Ba2Sr2As2O (I4/mmm)

Ba2Sr2As2O was built from Ba2Ca2As2O (I4/mmm; itself a constructed crystal) by replacing Ca by Sr.

We optimised the atoms and lattice with plane-wave PBEsol in Quantum ESPRESSO, keeping the symmetry. We then ran the hybrid HSE06 (VASP) on the result.

Computing times, on virtual CPUs of a shared Intel Xeon server
Method | k-points | One run
PBEsol (Quantum ESPRESSO) | 6×6×6 | 3.1 min on 2 CPUs
r2SCAN (VASP) | 6×6×6 | not given
TASK (VASP) | 6×6×6 | not given
r2SCAN0 (VASP) | 3×3×3 | not given
HSE06 (VASP) | 3×3×3 | not given
One run is the wall time to compute the 7-atom cell from scratch, at fixed geometry with those k-points, plus any analysis of its bands, orbitals and charges, which differs between methods.

A mobility here is the drift mobility that phonons alone allow, with no impurities, defects or alloy disorder; a Hall mobility can be 0.6 to 2 times that. It is from the Boltzmann equation at the PBEsol geometry, with bands fitted to a separate HSE06 run and spin–orbit coupling added. The phonons and couplings are PBEsol's, as the program for them takes no meta-GGA. The phonons are adjusted to match the speeds of sound and zone-centre vibrations of PBEsol (Quantum ESPRESSO), and PBEsol's permittivity is lowered by a rule tuned to measured ones. In tests with r2SCAN the mobility was 0.7 to 1.2 times the highest measured one for the purest crystals (Si, Ge, GaAs and InP). Across 33 crystals this ratio was typically 1.3, as it was with PBEsol, and between 0.8 and 5 in four cases out of five. A change of under about 10% can be numerical.

{"space_group": "I4/mmm (No. 139)", "abc_angstrom": [4.876, 4.876, 16.956], "angles": [90, 90, 90], "sites": [["O", "2a", 0, 0, 0], ["Sr", "4c", 0, 0.5, 0], ["As", "4e", 0, 0, 0.3691], ["Ba", "4e", 0, 0, 0.1719]]}

At 0 K, PBEsol finds no imaginary vibration at the zone centre.

Band gap (eV): PBEsol gives 0.48, HSE06 gives 1.19
Formation energy (eV/atom): PBEsol gives −1.669
Volume per atom (Å³): PBEsol gives 28.79
Electron mobility at 300 K (mean over directions), in cm²/(V s): PBEsol gives 96.3

In PBEsol the gap is direct; the valence edge is mainly As p; the conduction edge is mainly Ba d. r2SCAN0 typically makes a semiconductor's gap 0.7 eV too wide. The hybrid r2SCAN0 in the program VASP disagrees on the band gap, giving 2.08 eV. TASK in the program VASP disagrees on the band gap, giving 1.67 eV.